Relaxed structures from a DFT study of one Mn atom on free-standing graphene with a single C vacancy, at 6% biaxial tension

They can include metastable forms and reference structures, such as a clean host or a free molecule. Learned potentials proposed many of the starting structures, and made any amorphous part.

A slab (C71Mn, net moment 1 μB), relaxed in r2SCAN+rVV10:
72
Lattice="15.6122 0 0 -7.8061 13.5206 0 0 0 14" pbc="T T F"
C 5.236 -0.001 0.004
C 7.805 0 0.003
C 10.373 -0.001 0.004
C 2.631 1.52 0.019
C 5.22 1.504 0.007
C 7.805 1.503 0.004
C 10.39 1.504 0.007
C 12.979 1.52 0.019
C -1.325 2.329 0.024
C 1.323 2.329 0.024
C 3.912 2.26 0.011
C 6.508 2.256 0.005
C 9.101 2.256 0.005
C 11.698 2.26 0.011
C -1.323 3.812 0.008
C 1.321 3.812 0.008
C 3.912 3.77 0.007
C 6.508 3.758 0.006
C 9.102 3.758 0.006
C 11.698 3.769 0.007
C -2.619 4.537 0.004
C -0.001 4.544 0.007
C 2.617 4.537 0.004
C 5.207 4.51 0.005
C 7.805 4.507 0.006
C 10.402 4.51 0.005
C -2.609 6.024 0.003
C -0.001 6.03 0.004
C 2.606 6.024 0.003
C 5.203 6.009 0.004
C 7.805 6.005 0.006
C 10.407 6.009 0.004
C -3.904 6.76 0.003
C -1.304 6.772 0.003
C 1.301 6.772 0.003
C 3.902 6.761 0.003
C 6.503 6.755 0.005
C 9.106 6.755 0.005
C 6.497 8.247 0.007
C 9.113 8.247 0.007
C -3.894 8.251 0.003
C -1.299 8.264 0.003
C 1.297 8.264 0.003
C 3.892 8.25 0.003
C -5.188 8.985 0.004
C -2.595 9.007 0.003
C -0.001 9.014 0.003
C 2.592 9.007 0.003
C 5.185 8.985 0.004
C 7.805 9.002 0.011
C -5.168 10.47 0.008
C -2.586 10.506 0.004
C -0.001 10.513 0.003
C 2.583 10.506 0.004
C 5.165 10.47 0.007
C 7.805 10.481 0.019
C -6.453 11.21 0.024
C -3.872 11.249 0.007
C 3.87 11.249 0.007
C 6.45 11.21 0.024
C -1.292 11.263 0.003
C 1.289 11.263 0.003
C -3.846 12.76 0.008
C -1.287 12.767 0.003
C 1.284 12.767 0.003
C 3.843 12.759 0.008
C -5.129 13.503 0.024
C 5.126 13.503 0.024
C -0.001 1.713 0.07
C -6.324 12.664 0.072
C 6.321 12.664 0.071
Mn -0.002 0.001 0.806
